Relaxed structures: In0.5Al0.5As0.3125P0.6875/In0.1875Al0.0625Ga0.75P on GaAs(110)

Each layer is strained to the substrate's lattice, and an alloy is one quasirandom cell.

Bulk In0.1875Al0.0625Ga0.75P, strained in its (110) plane (1 Al, 12 Ga, 3 In and 16 P atoms), relaxed in r2SCAN+rVV10:
32
Lattice="7.9917 0 0 0 11.302 0 0 0 7.7152" pbc="T T T"
P 2.097 4.161 0.959
In 0.018 5.645 0.975
Al 3.978 5.652 0.979
P 2.091 9.794 0.975
P 5.896 9.819 0.964
In 0.014 11.254 0.985
Ga 3.975 11.255 0.986
P 5.892 4.25 1.057
P 3.996 1.4 2.912
Ga 2.027 2.814 2.926
Ga 5.961 2.828 2.935
P 3.979 7.075 2.904
Ga 2.026 8.464 2.925
Ga 5.958 8.471 2.925
P 7.986 1.511 2.98
P 0.009 7.183 2.973
P 5.99 4.362 4.742
P 2.014 4.276 4.821
Ga 0.017 5.688 4.804
Ga 3.987 5.667 4.807
P 2.009 9.903 4.804
P 5.983 9.926 4.82
Ga 0.018 11.286 4.802
Ga 3.98 11.264 4.809
P 3.904 1.313 6.744
P 0.102 1.424 6.663
Ga 2.036 2.805 6.713
In 5.966 2.798 6.72
P 3.994 7.054 6.739
P 0.001 7.162 6.666
Ga 2.029 8.467 6.714
Ga 5.961 8.469 6.716

A superlattice of the two layers (18 Al, 10 As, 24 Ga, 22 In and 54 P atoms), relaxed in r2SCAN:
128
Lattice="7.9917 0 0 0 11.302 0 0 0 31.7881" pbc="T T T"
P 2.099 9.862 0.941
As 1.992 4.074 1.014
In 3.983 5.724 1.016
P 5.885 9.832 1.012
Al 3.988 11.278 1.032
In 7.988 11.271 1.023
In 0.001 5.738 1.063
As 5.988 4.13 1.205
Al 2.072 2.721 3.039
P 3.995 1.315 3.059
P 7.882 7.211 3.105
In 1.999 8.577 3.121
Al 5.995 8.596 3.054
As 7.978 1.451 3.177
Al 5.901 2.752 3.196
As 4.109 7.085 3.231
As 2.092 4.204 4.964
P 5.984 9.988 4.985
Al 4.021 0.029 5.089
Al 7.953 0.007 5.13
In 7.9 5.616 5.075
P 1.996 10.106 5.131
P 5.87 4.078 5.173
Al 4.063 5.59 5.152
P 7.869 1.353 7.047
In 2.02 2.699 7.092
Al 5.952 2.705 7.115
P 4.001 6.955 7.059
P 7.983 7.068 7.136
In 2.035 8.527 7.109
In 5.953 8.542 7.096
P 4.103 1.24 7.151
Al 4.025 0.017 9.219
In 7.946 0.013 9.197
As 5.987 3.974 9.208
In 4.027 5.649 9.221
In 7.938 5.671 9.227
P 2.1 9.975 9.187
As 1.984 4.092 9.285
P 5.873 9.865 9.279
P 4 1.331 11.246
P 7.875 7.199 11.236
Al 2.07 2.713 11.27
Al 5.909 2.746 11.321
In 1.994 8.582 11.295
Al 5.998 8.594 11.269
As 7.98 1.447 11.377
As 4.113 7.08 11.403
As 2.094 4.209 13.173
In 7.904 5.618 13.213
P 5.985 9.978 13.2
Al 4.022 0.026 13.264
Al 7.959 0.01 13.338
P 5.873 4.086 13.289
Al 4.064 5.59 13.335
P 2.003 10.084 13.338
P 7.88 1.414 15.229
P 4.106 1.262 15.31
In 2.046 2.749 15.329
Al 5.94 2.765 15.282
P 4.008 6.853 15.321
P 7.989 7.057 15.274
In 2.066 8.48 15.302
In 5.936 8.497 15.284
P 5.896 4.122 17.247
In 7.98 0.011 17.33
Al 4.016 5.594 17.333
In 7.972 5.601 17.324
Ga 4.021 0.012 17.358
P 2.097 4.203 17.413
P 2.108 9.914 17.392
P 5.896 9.877 17.415
Ga 5.979 2.838 19.244
P 4.004 7.077 19.227
P 4.007 1.44 19.284
P 0.011 1.535 19.346
Ga 2.035 2.834 19.335
P 0.013 7.187 19.302
Ga 2.041 8.481 19.268
Ga 5.971 8.477 19.315
P 5.999 4.386 21.049
Ga 3.993 5.689 21.149
P 2.021 4.303 21.208
Ga 0.026 5.714 21.156
P 2.021 9.903 21.164
P 5.994 9.939 21.198
Ga 0.032 11.292 21.156
Ga 3.99 11.273 21.164
P 0.11 1.439 23.013
In 5.974 2.819 23.043
P 0.007 7.18 23.027
P 3.913 1.328 23.101
Ga 2.044 2.821 23.085
P 4.005 7.072 23.087
Ga 2.038 8.482 23.076
Ga 5.969 8.489 23.09
P 2.104 4.181 25.038
Al 3.987 5.666 25.035
P 2.095 9.815 25.048
P 5.897 4.262 25.115
In 0.022 5.659 25.054
P 5.902 9.838 25.052
In 0.016 11.278 25.06
Ga 3.983 11.275 25.067
P 3.998 1.423 26.997
Ga 2.032 2.841 27.002
Ga 5.961 2.856 27.012
P 3.983 7.083 26.956
Ga 2.032 8.473 26.989
Ga 5.959 8.48 27.005
P 7.989 1.543 27.052
P 0.011 7.193 27.061
P 5.986 4.381 28.842
P 2.004 9.929 28.849
Ga 0.015 11.291 28.849
P 2.012 4.295 28.901
Ga 0.014 5.707 28.906
Ga 3.984 5.69 28.869
P 5.989 9.949 28.886
Ga 3.983 11.279 28.893
P 0.092 1.386 30.725
Ga 2.01 2.769 30.743
P 3.993 7.173 30.721
P 3.905 1.32 30.841
In 5.981 2.775 30.794
P -0.001 7.191 30.772
Ga 2.01 8.524 30.767
Ga 5.978 8.523 30.795
